Relaxed structures from a DFT study of Al-W divacancy in Al5W (P6322)

They can include metastable forms and reference structures, such as a clean host or a free molecule. Learned potentials proposed many of the starting structures, and made any amorphous part.

A periodic cell (Al179W35), relaxed in r2SCAN:
214
Lattice="7.3038 -12.6506 0 -7.3038 -12.6506 0 0 0 -17.6674" pbc="T T T"
Al -1.636 -16.866 -17.653
Al -4.024 -15.422 -17.662
Al -4.062 -12.648 -17.655
Al -1.581 -11.177 -17.651
Al 3.232 -8.426 -17.652
Al 0.845 -7.001 -17.654
Al -1.596 -5.662 -17.657
Al 0.788 -4.205 -17.663
Al 3.291 -14.11 -17.649
Al -1.559 -14.009 -17.637
Al 5.657 -12.641 -17.65
Al -4.054 -9.849 -17.648
Al -4.027 -7.02 -17.648
W 0 -22.49 -15.473
Al -2.426 -21.077 -15.454
Al 0.011 -19.663 -15.46
W -2.429 -18.267 -15.455
Al -4.862 -16.857 -15.457
Al 4.86 -16.869 -15.453
Al 0.016 -16.848 -15.464
Al 2.434 -15.46 -15.496
Al -2.418 -15.448 -15.457
W -4.868 -14.056 -15.452
Al 2.425 -12.66 -15.471
Al -7.299 -12.65 -15.453
Al 0.017 -11.256 -15.503
Al 4.854 -11.239 -15.453
Al 0.016 -8.447 -15.452
Al -2.421 -7.033 -15.45
Al 2.443 -7.016 -15.451
W 0.005 -5.619 -15.456
Al -0.002 -2.808 -15.459
Al 2.433 -21.079 -15.444
W 2.452 -18.293 -15.432
W -0.005 -14.06 -15.381
W 4.893 -14.046 -15.426
Al -2.422 -12.631 -15.445
Al -4.868 -11.249 -15.448
W -2.449 -9.821 -15.43
W 2.455 -9.813 -15.428
Al -0.82 -23.878 -13.254
Al -0.786 -21.081 -13.253
Al -0.808 -18.284 -13.253
Al 1.645 -16.859 -13.253
Al -5.684 -15.444 -13.25
Al -3.239 -14.066 -13.253
Al 1.617 -11.236 -13.258
Al -0.812 -9.854 -13.252
Al -0.814 -7.016 -13.251
Al -0.791 -4.21 -13.253
Al -3.247 -19.659 -13.248
Al 1.618 -19.658 -13.242
Al -3.224 -16.864 -13.25
Al -0.814 -15.452 -13.238
Al 4.054 -15.446 -13.248
Al 1.63 -14.066 -13.243
Al -5.656 -12.651 -13.243
Al -0.791 -12.642 -13.24
Al 4.073 -12.64 -13.248
Al -3.254 -11.225 -13.239
Al -5.689 -9.854 -13.247
Al 4.055 -9.848 -13.243
Al -3.228 -8.428 -13.243
Al 1.646 -8.427 -13.244
Al -3.244 -5.635 -13.245
Al 1.618 -5.632 -13.25
Al -0.813 -1.416 -13.243
Al 0.002 -22.489 -11.043
Al -2.426 -21.082 -11.043
W 0.003 -19.679 -11.045
Al -2.428 -18.268 -11.044
Al 2.442 -18.268 -11.044
Al -4.863 -16.864 -11.043
Al 0.006 -16.869 -11.045
W -2.433 -15.461 -11.043
W 2.444 -15.461 -11.042
Al -4.861 -14.053 -11.042
Al 0.007 -14.052 -11.043
Al 4.872 -14.053 -11.042
Al -7.297 -12.645 -11.043
Al -2.433 -12.644 -11.041
Al 2.444 -12.646 -11.043
W -4.868 -11.243 -11.042
W 0.006 -11.237 -11.044
W 4.879 -11.239 -11.043
Al -2.426 -9.836 -11.042
Al 2.439 -9.839 -11.044
Al -4.867 -8.433 -11.043
Al 0.006 -8.43 -11.043
W -2.428 -7.025 -11.043
W 2.441 -7.022 -11.043
Al 0.005 -5.62 -11.043
Al -2.429 -4.214 -11.043
W 0.008 -2.809 -11.043
Al -1.612 -22.506 -8.832
Al 0.795 -21.085 -8.839
Al -1.611 -19.658 -8.843
Al -4.044 -18.286 -8.836
Al 0.824 -18.29 -8.847
Al -1.628 -16.857 -8.833
Al 3.234 -16.861 -8.835
Al -4.043 -15.445 -8.836
Al 0.83 -15.449 -8.847
Al -6.476 -14.067 -8.838
Al -1.616 -14.063 -8.848
Al 3.251 -14.067 -8.828
Al -4.066 -12.642 -8.833
Al 0.806 -12.64 -8.843
Al 5.672 -12.649 -8.843
Al -6.476 -11.225 -8.833
Al -1.604 -11.231 -8.833
Al 3.263 -11.237 -8.838
Al -4.042 -9.855 -8.845
Al 0.824 -9.851 -8.838
Al -1.633 -8.425 -8.841
Al 3.236 -8.431 -8.843
Al -4.043 -7.016 -8.844
Al 0.828 -7.014 -8.833
Al -1.614 -5.631 -8.835
Al 0.801 -4.217 -8.836
Al -1.606 -2.796 -8.842
W 2.443 -18.295 -6.657
W -0.007 -14.059 -6.706
W 4.902 -14.052 -6.658
W -2.444 -9.815 -6.654
W 2.455 -9.824 -6.66
W -0.001 -22.49 -6.613
Al -2.432 -21.081 -6.634
Al -0.003 -19.676 -6.638
W -2.433 -18.273 -6.635
Al -4.857 -16.867 -6.629
Al 0.023 -16.866 -6.641
Al 4.865 -16.847 -6.635
Al -2.415 -15.455 -6.629
Al 2.433 -15.442 -6.583
W -4.862 -14.055 -6.631
Al 2.421 -12.655 -6.615
Al -7.293 -12.647 -6.632
Al -2.409 -12.647 -6.622
Al 4.866 -11.262 -6.633
Al -4.85 -11.244 -6.626
Al 0.001 -11.247 -6.59
Al -4.866 -8.438 -6.643
Al -0.006 -8.441 -6.633
Al -2.432 -7.014 -6.636
Al 2.436 -7.032 -6.627
W 0.005 -5.62 -6.63
Al 0.014 -2.81 -6.635
Al -0.793 -21.084 -4.411
Al -3.252 -19.664 -4.42
Al 1.617 -19.671 -4.438
Al -0.812 -18.278 -4.431
Al 4.03 -18.237 -4.412
Al -3.196 -16.858 -4.424
Al 1.703 -16.866 -4.435
Al -5.672 -15.446 -4.419
Al -0.739 -15.43 -4.448
Al 4 -15.397 -4.404
Al -3.252 -14.069 -4.434
Al 1.552 -14.075 -4.378
Al -0.726 -12.665 -4.396
Al 4.041 -12.702 -4.412
Al -5.651 -12.65 -4.417
Al -3.186 -11.223 -4.411
Al 1.6 -11.179 -4.437
Al 6.471 -11.245 -4.41
Al -5.676 -9.864 -4.41
Al -0.824 -9.902 -4.405
Al 4.055 -9.864 -4.436
Al 1.626 -8.468 -4.413
Al -3.223 -8.412 -4.439
Al -0.832 -6.985 -4.429
Al 1.622 -5.649 -4.424
Al -0.772 -4.202 -4.433
Al -0.812 -1.421 -4.434
Al -0.002 -22.491 -2.209
W 0 -19.662 -2.213
Al -2.411 -18.266 -2.213
Al 2.449 -18.308 -2.212
Al -4.866 -16.865 -2.209
Al 0.061 -16.839 -2.229
W -2.38 -15.43 -2.209
W -0.1 -14.114 -2.209
Al -4.851 -14.039 -2.206
Al 4.888 -14.039 -2.206
Al 2.346 -12.703 -2.209
Al -2.38 -12.612 -2.19
W -4.854 -11.253 -2.206
W 4.846 -11.258 -2.209
Al -2.458 -9.809 -2.207
Al 2.458 -9.832 -2.213
Al -4.866 -8.432 -2.209
Al 0.015 -8.387 -2.21
Al 4.867 -8.434 -2.21
W -2.418 -7.018 -2.21
W 2.438 -7.018 -2.208
Al 0.012 -5.615 -2.209
Al -2.388 -4.227 -2.209
W 0.01 -2.813 -2.211
Al -0.002 -0.002 -2.208
Al 0.792 -21.068 -0.009
Al -1.607 -19.653 -0.002
Al -4.039 -18.273 0
Al 0.861 -18.233 -0.008
Al 3.186 -16.848 -0.014
Al 0.842 -15.381 -0.023
Al 5.653 -15.442 -0.005
Al -6.482 -14.068 0.001
Al 0.76 -12.703 -0.041
Al -6.483 -11.229 -0.008
Al 3.193 -11.234 -0.007
Al 0.839 -9.921 -0.014
Al 5.67 -9.858 -0.009
Al -1.605 -8.475 -0.007

A periodic cell (Al179W35), relaxed in r2SCAN:
214
Lattice="7.3038 -12.6506 0 -7.3038 -12.6506 0 0 0 -17.6674" pbc="T T T"
Al -1.608 -19.642 -17.665
Al 0.839 -18.247 -17.662
Al -1.673 -16.864 -17.655
Al 3.245 -14.061 -17.652
Al 0.831 -9.844 -17.665
Al 3.238 -8.417 -17.663
Al 0.826 -7.009 -17.659
Al -1.597 -5.631 -17.661
Al 3.249 -5.625 -17.662
Al 0.789 -4.219 -17.662
Al 3.232 -16.869 -17.625
Al 0.804 -15.449 -17.638
Al -4.039 -7.016 -17.646
W 0 -22.478 -15.461
Al -2.432 -21.075 -15.461
Al 0.002 -19.669 -15.456
Al 2.431 -15.455 -15.477
Al -2.444 -15.445 -15.467
W -4.88 -14.05 -15.463
W -0.017 -14.049 -15.462
W 4.871 -14.041 -15.466
Al -2.433 -12.656 -15.498
Al 2.419 -12.639 -15.483
Al 7.284 -12.642 -15.5
Al -4.875 -11.247 -15.468
Al 0.005 -11.249 -15.475
Al 4.87 -11.241 -15.472
W -2.431 -9.834 -15.466
W 2.438 -9.828 -15.454
Al -4.869 -8.435 -15.453
Al 0.002 -8.431 -15.461
Al -2.423 -7.024 -15.452
Al 2.436 -7.02 -15.455
Al -2.421 -4.203 -15.461
Al 2.429 -4.208 -15.462
Al -0.013 -2.803 -15.474
W -2.436 -18.266 -15.449
W 2.442 -18.284 -15.432
Al -0.008 -16.863 -15.445
W 0.001 -5.621 -15.447
Al -3.23 -16.856 -13.252
Al -0.825 -15.438 -13.253
Al 4.045 -15.437 -13.257
Al -3.258 -14.06 -13.257
Al 1.613 -14.063 -13.26
Al 6.484 -14.06 -13.262
Al -5.672 -12.644 -13.259
Al -0.801 -12.641 -13.262
Al 4.068 -12.642 -13.261
Al -3.257 -11.231 -13.261
Al 1.611 -11.228 -13.258
Al 6.481 -11.227 -13.259
Al -5.691 -9.855 -13.25
Al -0.819 -9.854 -13.255
Al 4.051 -9.851 -13.254
Al -3.227 -8.43 -13.252
Al 1.641 -8.427 -13.251
Al 1.619 -5.631 -13.251
Al -0.793 -4.204 -13.254
Al 1.609 -2.789 -13.255
Al -0.794 -21.079 -13.25
Al -3.256 -19.658 -13.25
Al 1.615 -19.66 -13.246
Al -0.817 -18.284 -13.248
Al 1.643 -16.858 -13.249
Al -0.817 -7.008 -13.246
Al -3.248 -5.631 -13.249
Al -0.001 -25.296 -11.043
Al -0.001 -22.489 -11.041
Al -2.434 -21.082 -11.043
W -0.001 -19.673 -11.042
Al -2.435 -18.265 -11.043
Al 2.435 -18.264 -11.043
Al -4.869 -16.855 -11.043
Al 0 -16.856 -11.041
Al 4.869 -16.856 -11.045
W -2.433 -15.454 -11.043
W 2.435 -15.453 -11.043
Al -4.869 -14.047 -11.043
Al 0.002 -14.047 -11.042
Al 4.867 -14.047 -11.044
Al -2.434 -12.645 -11.043
Al 2.435 -12.646 -11.043
W -4.869 -11.241 -11.043
W 0.001 -11.241 -11.042
W 4.869 -11.241 -11.044
Al -2.433 -9.839 -11.045
Al 2.435 -9.838 -11.043
Al -4.869 -8.433 -11.043
Al 0 -8.431 -11.043
W -2.433 -7.022 -11.044
W 2.435 -7.022 -11.043
Al 0 -5.614 -11.043
W -0.002 -2.803 -11.043
Al 0.792 -21.081 -8.835
Al -1.618 -19.659 -8.84
Al 3.255 -19.661 -8.84
Al 0.813 -18.282 -8.838
Al -1.642 -16.855 -8.833
Al 3.226 -16.858 -8.837
Al -4.043 -15.439 -8.831
Al 0.824 -15.437 -8.829
Al -6.48 -14.06 -8.829
Al -1.615 -14.06 -8.824
Al 3.256 -14.063 -8.826
Al -4.066 -12.644 -8.827
Al 0.801 -12.642 -8.825
Al 5.669 -12.642 -8.824
Al -6.482 -11.231 -8.825
Al -1.612 -11.228 -8.827
Al 3.258 -11.228 -8.828
Al -4.048 -9.855 -8.836
Al 0.818 -9.851 -8.832
Al 5.688 -9.854 -8.831
Al -1.641 -8.428 -8.836
Al 3.228 -8.427 -8.835
Al 0.821 -7.008 -8.836
Al -1.618 -5.633 -8.838
Al 3.251 -5.631 -8.835
Al 0.795 -4.205 -8.834
Al -1.61 -2.787 -8.833
W 2.427 -18.284 -6.654
W -0.004 -22.485 -6.62
Al -0.012 -19.674 -6.634
W -2.436 -18.271 -6.64
Al -4.864 -16.859 -6.624
Al -0.014 -16.853 -6.625
Al -2.422 -15.453 -6.612
Al 2.438 -15.455 -6.609
W -4.859 -14.05 -6.623
W -0.002 -14.04 -6.62
W 4.887 -14.049 -6.624
Al -2.415 -12.642 -6.586
Al 2.45 -12.639 -6.603
Al -4.864 -11.247 -6.618
Al -0.001 -11.241 -6.614
Al 4.864 -11.249 -6.611
W -2.435 -9.828 -6.625
W 2.431 -9.828 -6.632
Al -4.87 -8.435 -6.633
Al -0.003 -8.424 -6.625
Al 4.867 -8.431 -6.625
Al -2.437 -7.019 -6.63
Al 2.433 -7.02 -6.631
W 0.001 -5.615 -6.637
Al -2.427 -4.212 -6.641
Al 0.009 -2.794 -6.619
Al -0.002 -0.005 -6.588
Al 1.637 -16.869 -4.461
Al -0.801 -21.082 -4.408
Al 1.604 -19.666 -4.441
Al -0.838 -18.281 -4.425
Al 4.03 -18.247 -4.424
Al -3.224 -16.869 -4.424
Al -5.669 -15.44 -4.416
Al 4.065 -15.449 -4.449
Al -3.239 -14.071 -4.397
Al 1.624 -14.061 -4.434
Al -5.672 -12.658 -4.398
Al -3.24 -11.233 -4.399
Al 1.618 -11.198 -4.412
Al 6.469 -11.228 -4.396
Al -5.692 -9.862 -4.415
Al -0.825 -9.839 -4.418
Al 4.038 -9.844 -4.421
Al -3.229 -8.415 -4.415
Al 1.631 -8.417 -4.424
Al -0.827 -6.992 -4.421
Al 4.043 -7.009 -4.428
Al 1.62 -5.625 -4.424
Al -0.762 -4.213 -4.432
Al -0.782 -15.408 -4.346
Al 6.439 -14.079 -4.346
Al -0.748 -12.682 -4.333
Al 4.088 -12.69 -4.335
Al -0.005 -22.486 -2.208
Al -2.437 -21.07 -2.207
W 0.011 -19.628 -2.212
Al -2.448 -18.268 -2.209
Al 2.434 -18.318 -2.209
Al -4.87 -16.862 -2.209
Al -0.07 -16.826 -2.192
W -2.483 -15.503 -2.205
Al 2.434 -15.454 -2.209
Al -4.87 -14.052 -2.209
Al -2.339 -12.698 -2.207
Al 7.208 -12.699 -2.211
Al 2.434 -12.605 -2.209
W -4.87 -11.243 -2.209
W 0.026 -11.163 -2.213
W 4.842 -11.163 -2.206
Al -2.431 -9.835 -2.211
Al 2.434 -9.806 -2.209
Al -4.87 -8.434 -2.209
Al 0.002 -8.42 -2.212
W -2.446 -6.977 -2.207
W 2.434 -7.017 -2.209
Al 0.013 -5.618 -2.21
Al -2.366 -4.175 -2.227
W 0.048 -2.853 -2.214
Al 5.651 -15.408 -0.072
Al -1.57 -14.079 -0.073
Al 0.781 -12.69 -0.083
Al 5.617 -12.682 -0.085
Al 0.804 -23.883 -0.02
Al -1.61 -22.49 -0.001
Al 0.793 -21.065 -0.004
Al -4.07 -15.441 -0.003
Al -4.067 -12.658 -0.021
Al -1.6 -11.228 -0.023
Al 3.25 -11.198 -0.006
Al -4.047 -9.862 -0.003
Al -1.634 -8.431 -0.011
Al 0.804 -1.42 -0.022
